Relaxed structures from a DFT study of Sc on Si's site in SiO2 (P3221)

They can include metastable forms and reference structures, such as a clean host or a free molecule. Learned potentials proposed many of the starting structures, and made any amorphous part.

A periodic cell (O96ScSi47, charge -1), relaxed in HSEsol:
144
Lattice="-12.3311 4.2716 0 -2.4662 -12.8149 0 7.3987 4.2716 10.8366" pbc="T T T"
Si -13.518 -6.286 0.01
Si -3.666 -6.334 0
Si -8.599 -6.242 0
Si -11.034 -2.009 -0.001
Si -6.181 -10.35 0.061
Si -1.134 -2.038 0.071
O -4.67 -10.22 0.632
O -11.961 2.353 0.644
O -7.074 2.584 0.65
O -2.223 -6.091 0.662
O -12.092 -6.018 0.7
O -7.168 -6.021 0.694
O -4.604 -1.877 0.65
O -9.583 -1.807 0.66
O -2.231 -11.021 1.138
O -9.627 -6.768 1.122
O -4.703 -6.783 1.147
O -12.065 -2.497 1.133
O -7.102 -2.545 1.101
O -9.487 1.714 1.143
O -2.111 -2.624 1.233
O -4.607 2.023 1.341
Si -3.681 -10.752 1.778
Si -11.049 -6.503 1.822
Si -6.137 -6.524 1.823
Si -1.176 -6.532 1.797
Si -8.528 -2.265 1.789
Si -3.573 -2.315 1.812
Si -10.945 1.919 1.788
Si -6.111 2.134 1.858
O -6.614 0.726 2.433
O -11.551 -7.871 2.496
O -6.67 -7.875 2.508
O -1.655 -7.9 2.482
O -4.101 -3.669 2.498
O -9.044 -3.601 2.517
O -11.45 0.559 2.477
O -1.729 0.71 2.47
O -3.567 -9.626 2.93
O -10.922 -5.361 2.944
O -1.086 -5.386 2.921
O 1.454 -1.21 2.913
O -8.405 -1.105 2.898
O -3.522 -1.141 2.92
O -5.996 -5.402 2.97
O -6.146 3.23 3.038
Si -2.59 -8.556 3.614
Si -5.044 -4.292 3.635
Si -0.135 -4.278 3.589
Si -9.997 -4.248 3.644
Si -7.496 0.029 3.579
Si -2.621 0.003 3.598
Si -10.021 4.229 3.593
Si -7.591 -8.514 3.665
O -1.055 -3.118 4.214
O 1.264 1.013 4.202
O -3.472 -7.425 4.334
O -10.935 -3.124 4.307
O -5.955 -3.141 4.279
O -8.443 1.109 4.3
O -3.568 1.087 4.312
O -8.487 -7.387 4.357
O -1.654 -9.264 4.709
O -6.488 -0.606 4.656
O -1.668 -0.643 4.729
O -9.092 -4.911 4.79
O -4.12 -4.939 4.784
O 0.737 -4.908 4.773
O -9.094 3.606 4.751
O -4.165 3.603 4.753
Si 1.272 2.15 5.343
Si 1.332 -6.242 5.435
Si -6.023 -1.963 5.374
Si -1.153 -2.016 5.382
Si -8.573 2.248 5.432
Si -3.656 2.239 5.429
Si -8.6 -6.262 5.502
Si -3.597 -6.294 5.47
O 2.761 2.267 5.903
O -4.58 -1.742 6.046
O -9.533 -1.631 5.985
O -7.139 -6.026 6.128
O 0.286 -1.786 6.056
O -7.141 2.52 6.107
O -2.213 2.497 6.092
O -2.17 -6.028 6.162
O -2.161 -2.515 6.536
O -7.054 -2.357 6.52
O 0.259 1.737 6.522
O -4.66 -6.781 6.575
O 0.336 -6.701 6.617
O 2.729 -2.522 6.565
O -4.679 1.774 6.579
O -7.146 6.038 6.635
Si -8.543 -2.235 7.126
Si -6.099 -6.519 7.246
Si 1.278 -2.3 7.217
Si -3.594 -2.246 7.213
Si 3.662 1.849 7.185
Si -6.117 2.032 7.248
Si -1.158 2.028 7.214
Si -1.108 -6.49 7.292
O -9.056 -3.635 7.603
O 3.201 0.39 7.731
O -1.587 -7.895 7.901
O 0.756 -3.674 7.859
O -4.13 -3.6 7.891
O -6.636 0.664 7.9
O -1.66 0.673 7.913
O -4.138 4.928 7.915
O 3.854 -5.422 8.335
O -1.013 3.172 8.332
O -5.976 -5.387 8.376
O 1.324 -1.225 8.413
O -3.496 -1.117 8.357
O 3.476 2.871 8.361
O -5.998 3.154 8.391
O -1.074 -5.377 8.457
Sc 2.135 -8.534 9.025
Si -5.049 -4.264 9.038
Si 2.315 -0.092 8.984
Si -7.567 -0.03 9.016
Si -2.608 0.031 9.04
Si -0.05 4.257 9.027
Si -0.169 -4.197 9.074
Si -5.08 4.293 9.058
O -1.127 -3.018 9.615
O 1.06 -7.104 9.722
O -5.974 -3.152 9.723
O 3.817 -3.204 9.71
O 1.418 1.061 9.653
O -3.568 1.154 9.668
O -6.023 5.401 9.716
O -0.97 5.391 9.699
O 3.253 -0.698 10.144
O -4.118 -4.935 10.166
O -6.611 -0.656 10.151
O -1.711 -0.571 10.232
O -4.133 3.644 10.192
O 0.848 3.567 10.165
O 0.72 -4.633 10.344
O 5.753 3.633 10.427
Si 1.355 2.184 10.803
Si -1.101 6.526 10.827
